Relaxed point defects in InSe (P63/mmc)

Each is one defect in a periodic cell, named by the atoms that it adds and removes. Nearby atoms may have rearranged, and its site needn't be the most stable one. Unless it was free, the lattice is the bulk crystal's, which may come from another functional.

Pd in place of one In atom (In27PdSe28, charge +1), loosely relaxed in HSE06:
56
Lattice="-8.0333 6.9571 0 -10.0416 -3.4785 0 -2.0083 3.4785 16.9305" pbc="T T T"
Se -14.125 1.232 1.53
Se -6.036 1.165 1.512
Se -11.951 4.596 1.52
Se -8.052 4.656 1.564
Se -7.858 -2.159 1.778
Se -10.059 0.869 1.793
Se -2.195 1.328 1.841
Pd -10.037 -1.455 2.467
In -12.107 2.291 2.838
In -8.009 2.289 2.819
In -5.767 -1.072 2.897
In -16.103 2.349 2.866
In -4.269 2.48 2.931
In -10.028 5.784 2.875
In -10.059 -1.159 5.167
In -7.982 2.346 5.604
In -12.127 2.364 5.617
In -10.061 5.736 5.646
In -6.037 5.76 5.638
In -4.13 2.401 5.689
In -13.956 5.858 5.656
Se -10.063 1.045 6.582
Se -1.952 1.24 6.599
Se -16.157 4.738 6.591
Se -8.048 4.628 6.917
Se -14.083 1.218 6.964
Se -6.056 1.168 6.973
Se -12.046 4.623 6.965
Se -12.028 2.309 10.052
Se -8.027 2.31 10.084
Se -4.003 2.308 10.074
Se -18.065 5.786 10.067
Se -14.054 5.783 10.066
Se -10.038 5.802 10.077
Se -6.023 5.802 10.07
In -10.042 1.143 11.33
In -6.018 1.143 11.323
In -14.05 1.163 11.306
In -16.067 4.638 11.339
In -12.05 4.622 11.314
In -8.034 4.638 11.325
In -10.031 8.118 11.338
In -10.038 1.147 14.113
In -16.067 4.633 14.124
In -12.044 4.609 14.099
In -8.028 4.633 14.115
In -4.011 4.638 14.093
In -14.047 8.109 14.11
In -10.031 8.115 14.13
Se -12.041 2.297 15.37
Se -8.02 2.309 15.361
Se -18.064 5.795 15.389
Se -14.032 5.784 15.363
Se -10.044 5.78 15.369
Se -6.012 5.785 15.366
Se -12.041 9.282 15.363

Pd in place of one In atom (In27PdSe28, atomic moments summing to 0.8 μB), relaxed in HSE06:
56
Lattice="-8.0333 6.9571 0 -10.0416 -3.4785 0 -2.0083 3.4785 16.9305" pbc="T T T"
Se -14.103 1.193 1.545
Se -6.059 1.181 1.549
Se -11.989 4.614 1.535
Se -8.042 4.685 1.571
Se -7.883 -2.221 1.796
Se -10.065 0.992 1.844
Se -2.181 1.229 1.851
Pd -10.049 -1.406 2.509
In -12.108 2.32 2.834
In -8.033 2.341 2.821
In -5.83 -1.082 2.883
In -16.072 2.342 2.856
In -4.209 2.437 2.912
In -10.044 5.768 2.875
In -10.059 -1.177 5.143
In -12.133 2.367 5.608
In -7.983 2.353 5.598
In -10.063 5.729 5.643
In -6.034 5.754 5.627
In -13.968 5.856 5.643
In -4.118 2.385 5.672
Se -10.065 1.039 6.575
Se -1.948 1.232 6.615
Se -16.157 4.731 6.604
Se -8.045 4.631 6.93
Se -14.082 1.201 6.962
Se -6.054 1.169 6.97
Se -12.058 4.626 6.97
Se -12.027 2.31 10.057
Se -8.025 2.31 10.071
Se -4.002 2.311 10.067
Se -18.064 5.79 10.065
Se -14.05 5.786 10.07
Se -10.035 5.8 10.068
Se -6.018 5.797 10.067
In -10.036 1.148 11.329
In -14.047 1.16 11.31
In -6.018 1.151 11.321
In -16.065 4.636 11.332
In -12.042 4.627 11.32
In -8.032 4.635 11.321
In -10.032 8.117 11.332
In -10.035 1.148 14.113
In -16.062 4.633 14.116
In -12.038 4.619 14.106
In -8.026 4.632 14.107
In -4.004 4.634 14.096
In -14.049 8.112 14.106
In -10.029 8.112 14.117
Se -12.037 2.303 15.368
Se -8.021 2.311 15.36
Se -18.061 5.792 15.378
Se -14.038 5.788 15.357
Se -10.031 5.787 15.364
Se -6.008 5.787 15.357
Se -12.036 9.275 15.358

Pd in place of one In atom (In27PdSe28, charge -1), relaxed in HSE06:
56
Lattice="-8.0333 6.9571 0 -10.0416 -3.4785 0 -2.0083 3.4785 16.9305" pbc="T T T"
Se -12.073 4.638 1.531
Se -14.036 1.107 1.575
Se -6.086 1.187 1.561
Se -8.013 4.657 1.57
Se -2.024 1.085 1.844
Se -16.038 4.582 1.77
Se -10.077 1.224 1.904
Pd -10.03 -1.124 2.514
In -6.007 -1.134 2.805
In -4.058 2.285 2.845
In -10.059 5.686 2.848
In -16.029 2.26 2.851
In -12.148 2.388 2.879
In -8 2.382 2.887
In -10.067 -1.116 5.069
In -12.143 2.382 5.648
In -4.088 2.353 5.615
In -10.061 5.715 5.621
In -14.011 5.849 5.578
In -6.038 5.751 5.623
In -7.983 2.359 5.654
Se -10.076 1.059 6.631
Se -1.914 1.222 6.594
Se -16.191 4.737 6.587
Se -6.023 1.15 6.957
Se -14.092 1.16 6.959
Se -12.091 4.671 6.968
Se -8.048 4.652 6.964
Se -12.027 2.314 10.058
Se -8.027 2.31 10.077
Se -4.002 2.316 10.074
Se -18.063 5.794 10.066
Se -14.052 5.791 10.071
Se -10.037 5.806 10.068
Se -6.011 5.801 10.071
In -14.043 1.164 11.318
In -10.039 1.15 11.337
In -6.017 1.155 11.326
In -16.065 4.64 11.335
In -12.044 4.632 11.319
In -8.032 4.641 11.316
In -10.03 8.121 11.336
In -10.034 1.151 14.125
In -16.061 4.635 14.12
In -12.037 4.624 14.106
In -8.024 4.632 14.103
In -4 4.637 14.108
In -14.046 8.114 14.113
In -10.024 8.111 14.121
Se -12.036 2.312 15.376
Se -8.019 2.316 15.361
Se -18.059 5.791 15.38
Se -14.037 5.789 15.356
Se -10.026 5.785 15.36
Se -6.01 5.786 15.358
Se -12.031 9.274 15.36

Pd in place of one In atom (In27PdSe28, charge -2, atomic moments summing to 0.7 μB), loosely relaxed in HSE06:
56
Lattice="-8.0333 6.9571 0 -10.0416 -3.4785 0 -2.0083 3.4785 16.9305" pbc="T T T"
Se -8.043 -2.365 1.605
Se -14.045 1.122 1.6
Se -2.043 1.093 1.609
Se -6.088 1.188 1.591
Se -12.086 4.634 1.584
Se -8.022 4.651 1.604
Se -10.071 1.226 1.662
Pd -10.071 -1.111 2.519
In -6.097 -1.171 2.786
In -16.046 2.343 2.825
In -3.981 2.261 2.81
In -10.061 5.792 2.814
In -12.056 2.316 2.853
In -8.082 2.321 2.86
In -10.07 -1.103 5.11
In -16.068 2.344 5.606
In -12.058 2.335 5.634
In -8.061 2.331 5.638
In -4.023 2.306 5.591
In -14.089 5.804 5.573
In -10.062 5.81 5.6
Se -10.066 1.102 6.813
Se -1.951 1.208 6.764
Se -16.165 4.706 6.751
Se -14.081 1.15 6.885
Se -6.039 1.159 6.882
Se -12.087 4.667 6.89
Se -8.047 4.665 6.889
Se -12.028 2.316 10.075
Se -8.016 2.312 10.078
Se -3.999 2.318 10.081
Se -18.057 5.795 10.072
Se -14.042 5.795 10.076
Se -10.028 5.799 10.07
Se -6.005 5.799 10.075
In -14.043 1.162 11.334
In -10.029 1.153 11.335
In -6.011 1.156 11.335
In -16.056 4.64 11.334
In -12.037 4.637 11.33
In -8.022 4.639 11.323
In -10.026 8.115 11.333
In -10.027 1.155 14.125
In -16.053 4.634 14.121
In -12.032 4.629 14.12
In -8.014 4.635 14.111
In -3.995 4.634 14.123
In -14.039 8.112 14.123
In -10.021 8.107 14.121
Se -12.027 2.313 15.377
Se -8.012 2.317 15.365
Se -18.055 5.792 15.375
Se -14.035 5.788 15.368
Se -10.017 5.785 15.368
Se -6.002 5.791 15.368
Se -12.023 9.269 15.37

Pd in place of one In atom (In27PdSe28, charge -3), relaxed in HSE06:
56
Lattice="-8.0333 6.9571 0 -10.0416 -3.4785 0 -2.0083 3.4785 16.9305" pbc="T T T"
Se -10.041 1.364 0.998
Se -8.25 -2.208 1.748
Se -14.094 1.14 1.687
Se -6.062 1.052 1.657
Se -1.926 1.18 1.659
Se -12.053 4.397 1.75
Se -8.039 4.449 1.784
In -6.058 -1.339 2.803
Pd -10.123 -0.459 2.76
In -3.986 2.218 2.805
In -16.151 2.394 2.819
In -10.066 5.791 2.764
In -11.817 1.769 2.904
In -8.301 1.786 2.879
In -10.096 -0.971 5.299
In -8.139 2.297 5.639
In -4.015 2.327 5.591
In -16.08 2.393 5.598
In -14.109 5.789 5.591
In -10.081 5.865 5.562
In -11.983 2.341 5.656
Se -1.992 1.212 6.845
Se -16.171 4.715 6.838
Se -8.067 4.666 6.835
Se -14.081 1.183 6.863
Se -6.055 1.177 6.857
Se -12.072 4.687 6.898
Se -10.064 1.194 7.065
Se -8.007 2.332 10.046
Se -3.99 2.339 10.041
Se -18.05 5.812 10.039
Se -6 5.81 10.032
Se -12.03 2.342 10.078
Se -14.029 5.806 10.085
Se -10.023 5.808 10.08
In -14.049 1.174 11.315
In -10.016 1.169 11.304
In -6 1.189 11.308
In -16.062 4.642 11.304
In -7.998 4.649 11.305
In -10.02 8.147 11.307
In -12.029 4.652 11.359
In -10.014 1.157 14.098
In -16.057 4.634 14.092
In -7.979 4.645 14.091
In -3.973 4.621 14.11
In -14.033 8.127 14.095
In -10.012 8.135 14.095
In -12.019 4.627 14.153
Se -8.001 2.323 15.349
Se -14.053 5.806 15.335
Se -9.979 5.812 15.333
Se -12.009 2.295 15.373
Se -18.046 5.801 15.364
Se -5.973 5.798 15.357
Se -12.021 9.263 15.371
